Relaxed structures: I41/amd TiO2(112) on F-43m ZnSe(110)

3 cells of TiO2(112) on 4 of ZnSe(110), with [11-1] along [001]; the film is strained by +3.4% and −0.6% in the plane and −1.4% along its normal. The learned potential PET-MAD placed the film on the substrate, for up to three pairs of terminations. DFT then relaxed up to 6 Å on each side of the interface, with the rest of the substrate held and the rest of the film rigid, and the same atoms of each slab alone.

The strained slab of I41/amd TiO2(112) alone (96 O and 48 Ti atoms), relaxed in r2SCAN+rVV10:
144
Lattice="0 5.6447 0 -15.9657 0 0 0 0 32" pbc="T T F"
O -14.82 0.166 7.044
O -9.497 0.166 7.045
O -4.177 0.166 7.044
O -10.666 2.988 7.045
O -5.345 2.989 7.045
O -0.023 2.988 7.045
Ti -15.829 1.451 7.998
Ti -10.507 1.451 7.998
Ti -5.186 1.452 7.998
Ti -14.978 4.274 7.997
Ti -9.656 4.274 7.997
Ti -4.334 4.274 7.997
O -14.642 2.315 8.984
O -9.32 2.315 8.985
O -3.998 2.315 8.984
O -10.843 5.137 8.984
O -5.521 5.137 8.985
O -0.199 5.137 8.985
O -12.04 1.636 9.267
O -6.718 1.636 9.267
O -1.396 1.636 9.267
O -13.446 4.459 9.267
O -8.124 4.459 9.267
O -2.802 4.459 9.266
Ti -13.305 2.761 10.266
Ti -7.983 2.761 10.266
Ti -2.661 2.761 10.266
Ti -12.181 5.583 10.264
Ti -6.859 5.582 10.265
Ti -1.537 5.582 10.265
O -13.448 0.974 11.198
O -8.126 0.974 11.198
O -2.804 0.974 11.198
O -12.037 3.797 11.197
O -6.715 3.797 11.197
O -1.393 3.797 11.197
O -10.803 0.245 11.621
O -5.481 0.245 11.622
O -0.159 0.245 11.622
O -14.682 3.067 11.622
O -9.36 3.067 11.622
O -4.038 3.067 11.622
Ti -14.775 1.305 12.548
Ti -9.454 1.305 12.548
Ti -4.132 1.305 12.548
Ti -10.71 4.129 12.552
Ti -5.389 4.129 12.552
Ti -0.067 4.129 12.552
O -10.785 2.358 13.484
O -5.463 2.358 13.484
O -0.141 2.358 13.484
O -14.7 5.181 13.486
O -9.378 5.181 13.486
O -4.056 5.181 13.486
O -13.445 1.611 13.915
O -8.123 1.611 13.915
O -2.801 1.611 13.915
O -12.042 4.431 13.913
O -6.721 4.431 13.913
O -1.399 4.431 13.913
Ti -12.114 2.662 14.848
Ti -6.793 2.662 14.848
Ti -1.471 2.662 14.848
Ti -13.371 5.486 14.851
Ti -8.05 5.486 14.851
Ti -2.728 5.486 14.851
O -12.039 0.893 15.786
O -6.717 0.893 15.786
O -1.395 0.893 15.786
O -13.446 3.714 15.784
O -8.124 3.714 15.784
O -2.802 3.714 15.784
O -14.703 0.144 16.213
O -9.382 0.144 16.213
O -4.06 0.144 16.213
O -10.784 2.968 16.215
O -5.462 2.968 16.215
O -0.14 2.968 16.215
Ti -14.775 4.019 17.148
Ti -9.454 4.019 17.148
Ti -4.132 4.019 17.148
Ti -10.71 1.198 17.151
Ti -5.389 1.198 17.151
Ti -0.067 1.198 17.151
O -14.7 2.249 18.086
O -9.378 2.249 18.086
O -4.056 2.249 18.086
O -10.785 5.071 18.084
O -5.463 5.071 18.084
O -0.141 5.071 18.084
O -12.042 1.5 18.513
O -6.721 1.5 18.513
O -1.399 1.5 18.513
O -13.445 4.324 18.515
O -8.123 4.324 18.515
O -2.801 4.324 18.515
Ti -12.114 5.375 19.448
Ti -6.793 5.375 19.448
Ti -1.471 5.375 19.448
Ti -13.371 2.555 19.451
Ti -8.05 2.555 19.451
Ti -2.728 2.555 19.451
O -13.464 0.801 20.375
O -8.142 0.801 20.375
O -2.82 0.801 20.375
O -12.02 3.622 20.375
O -6.698 3.622 20.375
O -1.376 3.622 20.375
O -10.796 0.067 20.8
O -5.474 0.067 20.8
O -0.152 0.067 20.8
O -14.689 2.89 20.8
O -9.367 2.89 20.8
O -4.045 2.89 20.8
Ti -14.862 1.112 21.727
Ti -9.54 1.112 21.727
Ti -4.218 1.112 21.727
Ti -15.947 3.935 21.727
Ti -10.625 3.935 21.727
Ti -5.303 3.935 21.727
O -10.815 2.217 22.697
O -5.493 2.217 22.697
O -0.171 2.217 22.697
O -14.67 5.041 22.699
O -9.348 5.041 22.699
O -4.026 5.041 22.699
O -13.543 1.545 23.04
O -8.221 1.545 23.04
O -2.899 1.545 23.04
O -11.939 4.368 23.043
O -6.617 4.368 23.043
O -1.295 4.368 23.043
Ti -12.34 2.435 23.986
Ti -7.018 2.435 23.986
Ti -1.696 2.435 23.986
Ti -13.148 5.258 23.985
Ti -7.826 5.258 23.985
Ti -2.504 5.258 23.985
O -12.141 0.904 24.948
O -6.819 0.904 24.948
O -1.497 0.904 24.948
O -13.347 3.727 24.946
O -8.025 3.727 24.946
O -2.703 3.727 24.946
